Relaxed crystal structures

InSeBr (C2/m), relaxed in r2SCAN+rVV10:
{"group": "C2/m", "cell": {"a": 13.999, "b": 4.004, "c": 6.711, "beta": 116.4}, "sites": [["In", "4i", 0.2705, 0, 0.3031], ["Se", "4i", 0.1175, 0, 0.4394], ["Br", "4i", 0.3676, 0, 0.0322]]}

TaCBr (Pmmn), relaxed in r2SCAN+rVV10:
{"group": "Pmmn", "origin": 2, "cell": {"a": 3.467, "b": 4.193, "c": 8.28}, "sites": [["Ta", "2b", 0.25, 0.75, 0.0881], ["C", "2a", 0.25, 0.25, 0.0532], ["Br", "2a", 0.25, 0.25, 0.6624]]}

HgIBr (Pmmn), relaxed in r2SCAN+rVV10:
{"group": "Pmmn", "origin": 2, "cell": {"a": 4.25, "b": 4.414, "c": 11.57}, "sites": [["Hg", "2a", 0.25, 0.25, 0.2686], ["I", "2b", 0.25, 0.75, 0.1187], ["Br", "2b", 0.25, 0.75, 0.593]]}
